Relaxed structures: I41/amd Sn(110) on P6/mmm TaB2(0001)

5 cells of Sn(110) on 8 of TaB2(0001), with [1-13] along [11-20]; the film is strained by +3.8% and −3.5% in the plane and +0.3% along its normal. The learned potential PET-MAD placed the film on the substrate, for up to three pairs of terminations. DFT then relaxed up to 6 Å on each side of the interface, with the rest of the substrate held and the rest of the film rigid, and the same atoms of each slab alone.

The interface (B64Sn30Ta32), relaxed in r2SCAN+rVV10:
126
Lattice="6.1639 0 0 0 10.6763 0 0 0 38.4" pbc="T T F"
B 1.542 0.887 7.144
B 4.624 0.887 7.144
B 0.002 1.778 7.144
B 3.084 1.778 7.144
B 0.001 3.556 7.144
B 3.083 3.556 7.144
B 1.543 4.447 7.144
B 4.625 4.447 7.144
B 1.542 6.225 7.144
B 4.624 6.225 7.144
B 0.002 7.116 7.144
B 3.084 7.116 7.144
B 0.001 8.894 7.144
B 3.083 8.894 7.144
B 1.543 9.785 7.144
B 4.625 9.785 7.144
Ta 1.541 2.667 8.772
Ta 4.623 2.667 8.772
Ta 0 5.336 8.772
Ta 3.082 5.336 8.772
Ta 1.541 8.005 8.772
Ta 4.623 8.005 8.772
Ta 0 10.674 8.772
Ta 3.082 10.674 8.772
B 1.54 0.89 10.408
B 4.622 0.89 10.408
B 0 1.779 10.408
B 3.082 1.779 10.408
B 3.081 3.559 10.408
B 6.163 3.559 10.408
B 1.541 4.448 10.408
B 4.623 4.448 10.408
B 1.54 6.228 10.408
B 4.622 6.228 10.408
B 0 7.117 10.408
B 3.082 7.117 10.408
B 3.081 8.897 10.408
B 6.163 8.897 10.408
B 1.541 9.786 10.408
B 4.623 9.786 10.408
Ta 0 0 12.05
Ta 3.082 0 12.05
Ta 1.541 2.669 12.05
Ta 4.623 2.669 12.05
Ta 0 5.338 12.05
Ta 3.082 5.338 12.05
Ta 1.541 8.007 12.05
Ta 4.623 8.007 12.05
B 1.541 0.89 13.705
B 4.623 0.89 13.705
B 0 1.779 13.705
B 3.082 1.779 13.705
B 0 3.559 13.705
B 3.082 3.559 13.705
B 1.541 4.448 13.705
B 4.623 4.448 13.705
B 1.541 6.228 13.705
B 4.623 6.228 13.705
B 0 7.117 13.705
B 3.082 7.117 13.705
B 0 8.897 13.705
B 3.082 8.897 13.705
B 1.541 9.787 13.705
B 4.623 9.787 13.705
Ta 4.622 2.671 15.345
Ta 3.081 5.34 15.347
Ta 1.542 8.008 15.336
Ta 4.621 8.005 15.333
Ta 0 10.675 15.345
Ta 3.083 10.672 15.342
Ta 1.541 2.669 15.358
Ta 6.163 5.338 15.351
B 1.541 0.876 17.011
B 4.623 0.882 17.003
B 0.001 1.772 17.018
B 3.082 1.768 17.012
B 0.003 3.567 17.015
B 3.079 3.567 17.015
B 1.54 4.457 17.02
B 4.622 4.459 17.008
B 1.541 6.234 17.027
B 4.622 6.233 17.03
B 0 7.114 17.013
B 3.08 7.114 17.013
B 0.001 8.895 17.003
B 3.079 8.89 17.01
B 1.539 9.777 17.022
B 4.625 9.776 17.015
Ta 1.547 2.664 18.542
Ta 4.619 2.678 18.509
Ta 3.092 0.002 18.561
Ta 3.082 5.338 18.603
Ta 6.162 5.315 18.588
Ta 1.529 8.001 18.559
Ta 4.632 8.013 18.551
Ta 6.153 10.671 18.592
Sn 3.11 7.443 20.847
Sn 1.578 0.719 20.89
Sn 4.604 1.114 20.881
Sn 1.536 4.351 20.966
Sn 4.61 4.352 21.007
Sn 6.138 8.494 20.986
Sn 6.123 6.053 23.172
Sn 1.35 2.36 23.262
Sn 4.796 10.27 23.318
Sn 2.512 8.278 23.509
Sn 3.369 1.434 25.193
Sn 5.598 3.445 25.258
Sn 2.173 5.673 25.301
Sn 0.85 9.975 25.276
Sn 4.751 7.68 25.357
Sn 0.092 1.283 27.35
Sn 2.558 3.418 27.35
Sn 5.023 5.554 27.35
Sn 1.325 7.689 27.35
Sn 3.791 9.824 27.35
Sn 1.933 0.202 29.523
Sn 4.398 2.337 29.523
Sn 0.7 4.472 29.523
Sn 3.166 6.608 29.523
Sn 5.631 8.743 29.523
Sn 5.029 0.205 31.492
Sn 1.33 2.341 31.492
Sn 3.796 4.476 31.492
Sn 0.098 6.611 31.492
Sn 2.563 8.746 31.492

The strained slab of I41/amd Sn(110) alone (Sn30), relaxed in r2SCAN+rVV10:
30
Lattice="6.1639 0 0 0 10.6763 0 0 0 24" pbc="T T F"
Sn 2.498 0.013 6.8
Sn 4.972 2.15 6.799
Sn 1.265 4.285 6.797
Sn 3.735 6.419 6.802
Sn 0.038 8.556 6.798
Sn 1.278 1.926 8.741
Sn 3.739 4.058 8.738
Sn 0.046 6.197 8.741
Sn 2.507 8.329 8.741
Sn 4.975 10.466 8.738
Sn 3.388 1.102 10.96
Sn 5.852 3.237 10.959
Sn 2.155 5.372 10.96
Sn 4.621 7.509 10.959
Sn 0.918 9.642 10.959
Sn 6.031 0.95 12.991
Sn 2.333 3.086 12.991
Sn 4.798 5.221 12.991
Sn 1.1 7.356 12.991
Sn 3.565 9.491 12.991
Sn 4.173 2.004 15.164
Sn 0.475 4.139 15.164
Sn 2.941 6.275 15.164
Sn 5.406 8.41 15.164
Sn 1.708 10.545 15.164
Sn 1.105 2.008 17.134
Sn 3.571 4.143 17.134
Sn 6.036 6.278 17.134
Sn 2.338 8.414 17.134
Sn 4.804 10.549 17.134

The interface (B64Sn30Ta32), relaxed in r2SCAN+rVV10:
126
Lattice="6.1639 0 0 0 10.6763 0 0 0 38.4" pbc="T T F"
Ta 3.08 -0.001 7.257
Ta 6.162 -0.001 7.257
Ta 1.539 2.668 7.257
Ta 4.621 2.668 7.257
Ta 3.08 5.338 7.257
Ta 6.162 5.338 7.257
Ta 1.539 8.007 7.257
Ta 4.621 8.007 7.257
B 1.54 0.89 8.809
B 4.621 0.89 8.809
B 3.08 1.778 8.809
B 6.162 1.778 8.809
B 3.08 3.559 8.809
B 6.162 3.559 8.809
B 1.539 4.447 8.809
B 4.621 4.447 8.809
B 1.54 6.228 8.809
B 4.621 6.228 8.809
B 3.08 7.116 8.809
B 6.162 7.116 8.809
B 3.08 8.897 8.809
B 6.162 8.897 8.809
B 1.539 9.785 8.809
B 4.621 9.785 8.809
Ta 1.541 2.668 10.474
Ta 4.623 2.668 10.474
Ta 0 5.337 10.474
Ta 3.082 5.337 10.474
Ta 1.541 8.006 10.474
Ta 4.623 8.006 10.474
Ta 0 10.675 10.474
Ta 3.082 10.675 10.474
B 1.541 0.89 12.131
B 4.623 0.89 12.131
B 0 1.779 12.131
B 3.082 1.779 12.131
B 0 3.559 12.131
B 3.082 3.559 12.131
B 1.541 4.448 12.131
B 4.623 4.448 12.131
B 1.541 6.228 12.131
B 4.623 6.228 12.131
B 0 7.117 12.131
B 3.082 7.117 12.131
B 0 8.897 12.131
B 3.082 8.897 12.131
B 1.541 9.787 12.131
B 4.623 9.787 12.131
Ta 0 0 13.786
Ta 3.082 0 13.786
Ta 1.541 2.669 13.786
Ta 4.623 2.669 13.786
Ta 0 5.338 13.786
Ta 3.082 5.338 13.786
Ta 1.541 8.007 13.786
Ta 4.623 8.007 13.786
B 1.54 0.89 15.446
B 4.626 0.89 15.441
B 0.004 1.78 15.444
B 3.08 1.778 15.439
B 0.002 3.552 15.437
B 3.081 3.559 15.441
B 1.546 4.446 15.434
B 4.619 4.45 15.432
B 1.544 6.225 15.433
B 4.617 6.231 15.434
B 3.082 7.119 15.436
B 6.161 7.123 15.435
B 3.083 8.898 15.435
B 6.16 8.898 15.441
B 1.538 9.788 15.441
B 4.624 9.789 15.443
Ta 6.162 5.338 17.015
Ta 1.55 8.002 17.043
Ta 3.083 0.002 17.056
Ta 6.163 0.002 17.09
Ta 1.546 2.662 17.093
Ta 4.614 2.676 17.051
Ta 3.08 5.334 17.086
Ta 4.617 8.014 17.08
B 1.558 0.878 18.726
B 4.622 0.905 18.72
B 3.101 1.77 18.724
B 6.163 3.56 18.723
B 1.522 4.46 18.728
B 4.64 4.451 18.715
B 1.526 6.228 18.717
B 4.637 6.226 18.731
B 3.079 7.112 18.748
B 6.161 7.125 18.715
B 3.062 8.903 18.714
B 1.541 9.771 18.724
B 4.609 9.799 18.731
B 6.152 1.788 18.762
B 3.084 3.568 18.765
B 0.012 8.889 18.75
Sn 6.163 5.405 20.715
Sn 1.146 1.049 21.036
Sn 2.649 7.701 21.038
Sn 5.048 9.641 21.049
Sn 3.441 3.197 21.077
Sn 3.705 5.644 22.907
Sn 4.857 1.397 22.999
Sn 1.096 3.526 22.982
Sn 0.033 7.692 22.959
Sn 2.454 9.98 23.062
Sn 1.596 6.288 25.03
Sn 4.063 8.417 25.046
Sn 2.692 2.061 25.057
Sn 5.193 4.215 25.092
Sn 0.246 10.563 25.104
Sn 3.897 0.091 27.082
Sn 0.199 2.226 27.082
Sn 2.665 4.361 27.082
Sn 5.13 6.496 27.082
Sn 1.432 8.632 27.082
Sn 2.04 1.144 29.254
Sn 4.505 3.28 29.254
Sn 0.807 5.415 29.254
Sn 3.272 7.55 29.254
Sn 5.738 9.685 29.254
Sn 5.136 1.148 31.224
Sn 1.437 3.283 31.224
Sn 3.903 5.418 31.224
Sn 0.204 7.554 31.224
Sn 2.67 9.689 31.224
